Relaxed structures from a DFT study of CH3CHC adsorbed on Ru(10-11)

They can include metastable forms and reference structures, such as a clean host or a free molecule. Learned potentials proposed many of the starting structures, and made any amorphous part.

A slab (C3H4Ru56), relaxed in rev-vdW-DF2 with the first 28 atoms held:
63
Lattice="9.7555 0 0 -4.8777 9.4871 0 0 0 22.5" pbc="T T F"
Ru 3.493 0 6
Ru 8.371 1.355 6
Ru 3.493 2.711 6
Ru -1.385 4.066 6
Ru 3.493 5.421 6
Ru -1.385 6.777 6
Ru 3.493 8.132 6
Ru 0.866 0 6.343
Ru 5.743 1.355 6.343
Ru 0.866 2.711 6.343
Ru 5.744 4.066 6.343
Ru 0.866 5.421 6.343
Ru 5.744 6.777 6.343
Ru 0.866 8.132 6.343
Ru 7.241 0 8.058
Ru 2.363 1.355 8.058
Ru 7.241 2.711 8.058
Ru 2.363 4.066 8.058
Ru -2.515 5.421 8.058
Ru 2.363 6.777 8.058
Ru -2.515 8.132 8.058
Ru 4.614 0 8.401
Ru -0.264 1.355 8.401
Ru 4.614 2.711 8.401
Ru -0.264 4.066 8.401
Ru 4.614 5.421 8.401
Ru -0.264 6.777 8.401
Ru 4.614 8.132 8.401
Ru 6.109 1.357 10.128
Ru 1.214 2.717 10.14
Ru 1.221 5.423 10.133
Ru 1.212 8.136 10.15
Ru 1.219 0.012 10.158
Ru 6.106 4.074 10.158
Ru 6.102 6.786 10.151
Ru 3.471 1.365 10.49
Ru 8.348 2.715 10.484
Ru 3.473 4.071 10.456
Ru -1.412 5.434 10.479
Ru 3.484 6.77 10.499
Ru -1.41 8.139 10.493
Ru 3.472 9.482 10.487
Ru 5.007 0.004 12.14
Ru 0.132 1.374 12.15
Ru 0.122 4.069 12.136
Ru 0.122 6.783 12.146
Ru 5.012 8.153 12.148
Ru 5.002 2.719 12.167
Ru 5.007 5.409 12.224
Ru 2.337 0.011 12.432
Ru 7.201 1.364 12.421
Ru 7.277 4.065 12.441
Ru 2.321 5.442 12.439
Ru -2.52 6.797 12.44
Ru 2.332 8.136 12.418
Ru 2.361 2.706 12.492
C 3.76 4.077 13.316
C 4.519 4.699 14.35
H 5.36 4.125 14.767
H 3.09 6.253 14.884
C 3.96 5.724 15.308
H 4.716 6.478 15.573
H 3.639 5.222 16.238

A slab (C3H4Ru56), relaxed in rev-vdW-DF2 with the first 28 atoms held:
63
Lattice="9.7555 0 0 -4.8777 9.4871 0 0 0 22.5" pbc="T T F"
Ru 3.493 0 6
Ru 8.371 1.355 6
Ru 3.493 2.711 6
Ru -1.385 4.066 6
Ru 3.493 5.421 6
Ru -1.385 6.777 6
Ru 3.493 8.132 6
Ru 0.866 0 6.343
Ru 5.743 1.355 6.343
Ru 0.866 2.711 6.343
Ru 5.744 4.066 6.343
Ru 0.866 5.421 6.343
Ru 5.744 6.777 6.343
Ru 0.866 8.132 6.343
Ru 7.241 0 8.058
Ru 2.363 1.355 8.058
Ru 7.241 2.711 8.058
Ru 2.363 4.066 8.058
Ru -2.515 5.421 8.058
Ru 2.363 6.777 8.058
Ru -2.515 8.132 8.058
Ru 4.614 0 8.401
Ru -0.264 1.355 8.401
Ru 4.614 2.711 8.401
Ru -0.264 4.066 8.401
Ru 4.614 5.421 8.401
Ru -0.264 6.777 8.401
Ru 4.614 8.132 8.401
Ru 6.091 1.361 10.139
Ru 1.23 2.721 10.128
Ru 6.105 6.781 10.148
Ru 1.223 8.143 10.144
Ru 1.227 0.008 10.154
Ru 6.095 4.07 10.158
Ru 1.214 5.432 10.15
Ru 8.352 0.005 10.456
Ru 3.473 1.36 10.486
Ru 8.349 2.708 10.492
Ru 3.471 4.08 10.487
Ru -1.409 5.422 10.491
Ru 3.484 6.789 10.495
Ru -1.415 8.133 10.481
Ru 5 0.006 12.14
Ru 0.126 4.076 12.14
Ru 0.12 6.782 12.141
Ru 0.119 1.362 12.172
Ru 5.009 2.704 12.151
Ru 5.013 5.413 12.15
Ru 5.008 8.148 12.22
Ru 2.398 0.011 12.441
Ru 2.321 2.717 12.418
Ru 7.214 4.063 12.43
Ru 2.333 5.428 12.421
Ru -2.521 6.767 12.439
Ru 2.33 8.12 12.438
Ru 7.235 1.372 12.489
C 8.642 0.007 13.311
C 4.404 8.734 14.336
H 1.155 0.592 14.842
H 3.835 7.887 14.755
C -4.321 9.272 15.299
H -3.644 8.475 15.639
H 0.056 0.205 16.191

A slab (C3H4Ru56), relaxed in rev-vdW-DF2 with the first 28 atoms held:
63
Lattice="9.7555 0 0 -4.8777 9.4871 0 0 0 22.5" pbc="T T F"
Ru 3.493 0 6
Ru 8.371 1.355 6
Ru 3.493 2.711 6
Ru -1.385 4.066 6
Ru 3.493 5.421 6
Ru -1.385 6.777 6
Ru 3.493 8.132 6
Ru 0.866 0 6.343
Ru 5.743 1.355 6.343
Ru 0.866 2.711 6.343
Ru 5.744 4.066 6.343
Ru 0.866 5.421 6.343
Ru 5.744 6.777 6.343
Ru 0.866 8.132 6.343
Ru 7.241 0 8.058
Ru 2.363 1.355 8.058
Ru 7.241 2.711 8.058
Ru 2.363 4.066 8.058
Ru -2.515 5.421 8.058
Ru 2.363 6.777 8.058
Ru -2.515 8.132 8.058
Ru 4.614 0 8.401
Ru -0.264 1.355 8.401
Ru 4.614 2.711 8.401
Ru -0.264 4.066 8.401
Ru 4.614 5.421 8.401
Ru -0.264 6.777 8.401
Ru 4.614 8.132 8.401
Ru 6.104 1.37 10.148
Ru 6.102 4.075 10.149
Ru 1.229 0.011 10.154
Ru 1.237 2.704 10.165
Ru 1.22 5.441 10.165
Ru 6.099 6.779 10.151
Ru 1.229 8.139 10.151
Ru 3.499 1.332 10.442
Ru 8.35 0.005 10.489
Ru -1.396 2.717 10.477
Ru 3.463 4.07 10.492
Ru -1.39 5.426 10.484
Ru 3.484 6.79 10.475
Ru -1.407 8.139 10.49
Ru 5.007 0.024 12.142
Ru 0.117 1.329 12.145
Ru 4.987 2.709 12.134
Ru 5.008 5.43 12.145
Ru 0.112 6.828 12.148
Ru 5.02 8.13 12.142
Ru 0.137 4.086 12.178
Ru 2.346 0.016 12.434
Ru 7.226 1.377 12.425
Ru 7.213 4.068 12.418
Ru -2.53 6.766 12.426
Ru 2.341 8.16 12.422
Ru 2.345 2.684 12.508
Ru 2.387 5.492 12.511
C 1.446 4.018 13.704
C 1.818 4.92 14.702
H 1.055 5.627 15.055
H 3.723 4.024 15.203
C 2.985 4.715 15.632
H 3.481 5.67 15.857
H 2.626 4.296 16.589

A slab (C3H4Ru56), relaxed in rev-vdW-DF2 with the first 28 atoms held:
63
Lattice="9.7555 0 0 -4.8777 9.4871 0 0 0 22.5" pbc="T T F"
Ru 3.493 0 6
Ru 8.371 1.355 6
Ru 3.493 2.711 6
Ru -1.385 4.066 6
Ru 3.493 5.421 6
Ru -1.385 6.777 6
Ru 3.493 8.132 6
Ru 0.866 0 6.343
Ru 5.743 1.355 6.343
Ru 0.866 2.711 6.343
Ru 5.744 4.066 6.343
Ru 0.866 5.421 6.343
Ru 5.744 6.777 6.343
Ru 0.866 8.132 6.343
Ru 7.241 0 8.058
Ru 2.363 1.355 8.058
Ru 7.241 2.711 8.058
Ru 2.363 4.066 8.058
Ru -2.515 5.421 8.058
Ru 2.363 6.777 8.058
Ru -2.515 8.132 8.058
Ru 4.614 0 8.401
Ru -0.264 1.355 8.401
Ru 4.614 2.711 8.401
Ru -0.264 4.066 8.401
Ru 4.614 5.421 8.401
Ru -0.264 6.777 8.401
Ru 4.614 8.132 8.401
Ru 1.231 0.009 10.133
Ru 6.105 4.072 10.138
Ru 1.229 5.439 10.149
Ru 1.22 8.14 10.122
Ru 6.095 1.36 10.159
Ru 1.217 2.721 10.155
Ru 6.111 6.783 10.166
Ru 3.472 1.373 10.481
Ru 8.349 2.711 10.488
Ru 3.478 4.08 10.495
Ru -1.406 5.417 10.475
Ru 3.473 6.788 10.465
Ru -1.391 8.141 10.478
Ru 3.474 9.48 10.502
Ru 5.011 0 12.142
Ru 0.13 1.371 12.14
Ru 5.003 2.713 12.147
Ru 0.125 4.079 12.145
Ru 0.145 6.79 12.125
Ru 5.017 5.462 12.219
Ru 5.028 8.112 12.178
Ru 2.338 0.004 12.419
Ru 7.215 1.378 12.431
Ru 2.335 2.707 12.427
Ru 7.204 4.077 12.425
Ru -2.475 6.787 12.437
Ru 2.365 5.375 12.457
Ru 2.373 8.188 12.535
C 3.714 6.726 13.338
C 3.223 7.396 14.492
H 4.922 8.698 14.852
H 2.341 6.963 14.987
C 4.059 8.272 15.388
H 3.464 9.099 15.804
H 4.442 7.675 16.236

A slab (C3H4Ru56), relaxed in rev-vdW-DF2 with the first 28 atoms held:
63
Lattice="9.7555 0 0 -4.8777 9.4871 0 0 0 22.5" pbc="T T F"
Ru 3.493 0 6
Ru 8.371 1.355 6
Ru 3.493 2.711 6
Ru -1.385 4.066 6
Ru 3.493 5.421 6
Ru -1.385 6.777 6
Ru 3.493 8.132 6
Ru 0.866 0 6.343
Ru 5.743 1.355 6.343
Ru 0.866 2.711 6.343
Ru 5.744 4.066 6.343
Ru 0.866 5.421 6.343
Ru 5.744 6.777 6.343
Ru 0.866 8.132 6.343
Ru 7.241 0 8.058
Ru 2.363 1.355 8.058
Ru 7.241 2.711 8.058
Ru 2.363 4.066 8.058
Ru -2.515 5.421 8.058
Ru 2.363 6.777 8.058
Ru -2.515 8.132 8.058
Ru 4.614 0 8.401
Ru -0.264 1.355 8.401
Ru 4.614 2.711 8.401
Ru -0.264 4.066 8.401
Ru 4.614 5.421 8.401
Ru -0.264 6.777 8.401
Ru 4.614 8.132 8.401
Ru 1.22 0.003 10.15
Ru 6.104 4.08 10.149
Ru 6.102 6.786 10.15
Ru 6.106 1.362 10.152
Ru 1.23 2.721 10.153
Ru 1.238 5.415 10.165
Ru 1.221 8.151 10.164
Ru 3.5 4.041 10.442
Ru 8.36 0.013 10.475
Ru 3.471 1.361 10.492
Ru 8.349 2.716 10.488
Ru -1.396 5.427 10.476
Ru 3.463 6.78 10.491
Ru -1.389 8.138 10.484
Ru 0.144 1.355 12.142
Ru 5.008 2.735 12.143
Ru 0.118 4.04 12.144
Ru 4.985 5.42 12.134
Ru 5.007 8.14 12.147
Ru 4.992 0.051 12.152
Ru 0.132 6.795 12.174
Ru 7.223 1.385 12.422
Ru 2.347 2.728 12.433
Ru 7.227 4.089 12.425
Ru -2.542 6.779 12.417
Ru -2.534 9.476 12.425
Ru 2.344 5.401 12.509
Ru 2.393 8.203 12.513
C 1.437 6.736 13.7
C 1.829 7.632 14.699
H -0.021 8.743 14.861
H 2.781 7.425 15.209
C 0.888 8.534 15.449
H 6.249 0.001 15.707
H 0.578 8.051 16.393
